Relaxed crystal structures

Mg2PdIn2 (I4/mmm), relaxed in r2SCAN:
{"group": "I4/mmm", "cell": {"a": 3.143, "c": 20.882}, "sites": [["Mg", "4e", 0, 0, 0.4239], ["Pd", "2a", 0, 0, 0], ["In", "4e", 0, 0, 0.188]]}

Mg2Pd (Fd-3m), relaxed in revTPSS:
{"group": "Fd-3m", "origin": 2, "cell": {"a": 12.007}, "sites": [["Mg", "16c", 0, 0, 0], ["Mg", "48f", 0.4316, 0.125, 0.125], ["Pd", "32e", 0.2145, 0.2145, 0.2145]]}
